Relaxed structures: CsBi2F7

Hydrostatic pressure was applied to CsBi2F7. The atoms and the lattice relaxed at each pressure.

CsBi2F7 (Cmmm), relaxed in r2SCAN (our DFT code):
{"group": "Cmmm", "cell": {"a": 7.285, "b": 11.879, "c": 4.541}, "sites": [["Bi", "4j", 0, 0.3064, 0.5], ["Cs", "2a", 0, 0, 0], ["F", "2c", 0, 0.5, 0.5], ["F", "4i", 0, 0.287, 0], ["F", "8q", 0.187, 0.1469, 0.5]]}

CsBi2F7 (Cmmm), relaxed in AM05 (VASP):
{"group": "Cmmm", "cell": {"a": 7.283, "b": 11.937, "c": 4.55}, "sites": [["Bi", "4j", 0, 0.3073, 0.5], ["Cs", "2a", 0, 0, 0], ["F", "2c", 0, 0.5, 0.5], ["F", "4i", 0, 0.2937, 0], ["F", "8q", 0.1866, 0.1479, 0.5]]}

CsBi2F7 (Cmmm), relaxed in MS0 (VASP):
{"group": "Cmmm", "cell": {"a": 7.289, "b": 11.909, "c": 4.549}, "sites": [["Bi", "4j", 0, 0.3072, 0.5], ["Cs", "2a", 0, 0, 0], ["F", "2c", 0, 0.5, 0.5], ["F", "4i", 0, 0.2917, 0], ["F", "8q", 0.1871, 0.1469, 0.5]]}

CsBi2F7 (Cmmm), relaxed in r2SCAN+D3(BJ)-ATM (our DFT code):
{"group": "Cmmm", "cell": {"a": 7.269, "b": 11.838, "c": 4.531}, "sites": [["Bi", "4j", 0, 0.3063, 0.5], ["Cs", "2a", 0, 0, 0], ["F", "2c", 0, 0.5, 0.5], ["F", "4i", 0, 0.2862, 0], ["F", "8q", 0.1871, 0.1462, 0.5]]}

CsBi2F7 (Cmmm), at 2.5 GPa, relaxed in r2SCAN (our DFT code):
{"group": "Cmmm", "cell": {"a": 7.192, "b": 11.651, "c": 4.487}, "sites": [["Bi", "4j", 0, 0.3055, 0.5], ["Cs", "2a", 0, 0, 0], ["F", "2c", 0, 0.5, 0.5], ["F", "4i", 0, 0.2818, 0], ["F", "8q", 0.1877, 0.1431, 0.5]]}

CsBi2F7 (Cmmm), at 2.5 GPa, relaxed in PBEsol (our DFT code):
{"group": "Cmmm", "cell": {"a": 7.179, "b": 11.602, "c": 4.477}, "sites": [["Bi", "4j", 0, 0.3052, 0.5], ["Cs", "2a", 0, 0, 0], ["F", "2c", 0, 0.5, 0.5], ["F", "4i", 0, 0.282, 0], ["F", "8q", 0.1876, 0.1424, 0.5]]}

CsBi2F7 (Cmmm), at 2.5 GPa, relaxed in MS0 (VASP):
{"group": "Cmmm", "cell": {"a": 7.197, "b": 11.672, "c": 4.498}, "sites": [["Bi", "4j", 0, 0.3062, 0.5], ["Cs", "2a", 0, 0, 0], ["F", "2c", 0, 0.5, 0.5], ["F", "4i", 0, 0.2865, 0], ["F", "8q", 0.1878, 0.1431, 0.5]]}

CsBi2F7 (Cmmm), at 2.5 GPa, relaxed in LDA (CP2K):
{"group": "Cmmm", "cell": {"a": 7.116, "b": 11.484, "c": 4.432}, "sites": [["Bi", "4j", 0, 0.3043, 0.5], ["Cs", "2a", 0, 0, 0], ["F", "2c", 0, 0.5, 0.5], ["F", "4i", 0, 0.273, 0], ["F", "8q", 0.1871, 0.14, 0.5]]}

CsBi2F7 (Cmmm), at 5 GPa, relaxed in r2SCAN (our DFT code):
{"group": "Cmmm", "cell": {"a": 7.107, "b": 11.483, "c": 4.439}, "sites": [["Bi", "4j", 0, 0.3049, 0.5], ["Cs", "2a", 0, 0, 0], ["F", "2c", 0, 0.5, 0.5], ["F", "4i", 0, 0.277, 0], ["F", "8q", 0.1881, 0.1402, 0.5]]}

CsBi2F7 (Cmmm), at 5 GPa, relaxed in PBEsol (our DFT code):
{"group": "Cmmm", "cell": {"a": 7.092, "b": 11.426, "c": 4.427}, "sites": [["Bi", "4j", 0, 0.3044, 0.5], ["Cs", "2a", 0, 0, 0], ["F", "2c", 0, 0.5, 0.5], ["F", "4i", 0, 0.2766, 0], ["F", "8q", 0.188, 0.1392, 0.5]]}

CsBi2F7 (Cmmm), at 5 GPa, relaxed in MS0 (VASP):
{"group": "Cmmm", "cell": {"a": 7.114, "b": 11.493, "c": 4.454}, "sites": [["Bi", "4j", 0, 0.3054, 0.5], ["Cs", "2a", 0, 0, 0], ["F", "2c", 0, 0.5, 0.5], ["F", "4i", 0, 0.282, 0], ["F", "8q", 0.1882, 0.14, 0.5]]}

CsBi2F7 (Cmmm), at 5 GPa, relaxed in LDA (CP2K):
{"group": "Cmmm", "cell": {"a": 7.029, "b": 11.353, "c": 4.386}, "sites": [["Bi", "4j", 0, 0.3039, 0.5], ["Cs", "2a", 0, 0, 0], ["F", "2c", 0, 0.5, 0.5], ["F", "4i", 0, 0.2696, 0], ["F", "8q", 0.1871, 0.1376, 0.5]]}

CsBi2F7 (Cmmm), at 7.5 GPa, relaxed in r2SCAN (our DFT code):
{"group": "Cmmm", "cell": {"a": 7.028, "b": 11.356, "c": 4.395}, "sites": [["Bi", "4j", 0, 0.3045, 0.5], ["Cs", "2a", 0, 0, 0], ["F", "2c", 0, 0.5, 0.5], ["F", "4i", 0, 0.2729, 0], ["F", "8q", 0.1882, 0.1378, 0.5]]}

CsBi2F7 (Cmmm), at 7.5 GPa, relaxed in PBEsol (our DFT code):
{"group": "Cmmm", "cell": {"a": 7.011, "b": 11.296, "c": 4.382}, "sites": [["Bi", "4j", 0, 0.3039, 0.5], ["Cs", "2a", 0, 0, 0], ["F", "2c", 0, 0.5, 0.5], ["F", "4i", 0, 0.2721, 0], ["F", "8q", 0.1881, 0.1367, 0.5]]}

CsBi2F7 (Cmmm), at 7.5 GPa, relaxed in AM05 (VASP):
{"group": "Cmmm", "cell": {"a": 7.031, "b": 11.336, "c": 4.407}, "sites": [["Bi", "4j", 0, 0.3042, 0.5], ["Cs", "2a", 0, 0, 0], ["F", "2c", 0, 0.5, 0.5], ["F", "4i", 0, 0.2768, 0], ["F", "8q", 0.1882, 0.1377, 0.5]]}

CsBi2F7 (Cmmm), at 7.5 GPa, relaxed in MS0 (VASP):
{"group": "Cmmm", "cell": {"a": 7.037, "b": 11.355, "c": 4.412}, "sites": [["Bi", "4j", 0, 0.3047, 0.5], ["Cs", "2a", 0, 0, 0], ["F", "2c", 0, 0.5, 0.5], ["F", "4i", 0, 0.2777, 0], ["F", "8q", 0.1884, 0.1374, 0.5]]}

CsBi2F7 (Cmmm), at 7.5 GPa, relaxed in r2SCAN+D3(BJ)-ATM (our DFT code):
{"group": "Cmmm", "cell": {"a": 7.013, "b": 11.335, "c": 4.386}, "sites": [["Bi", "4j", 0, 0.3044, 0.5], ["Cs", "2a", 0, 0, 0], ["F", "2c", 0, 0.5, 0.5], ["F", "4i", 0, 0.2722, 0], ["F", "8q", 0.1882, 0.1373, 0.5]]}

CsBi2F7 (Cmmm), at 7.5 GPa, relaxed in LDA (CP2K):
{"group": "Cmmm", "cell": {"a": 6.948, "b": 11.246, "c": 4.343}, "sites": [["Bi", "4j", 0, 0.3036, 0.5], ["Cs", "2a", 0, 0, 0], ["F", "2c", 0, 0.5, 0.5], ["F", "4i", 0, 0.2657, 0], ["F", "8q", 0.1869, 0.1353, 0.5]]}
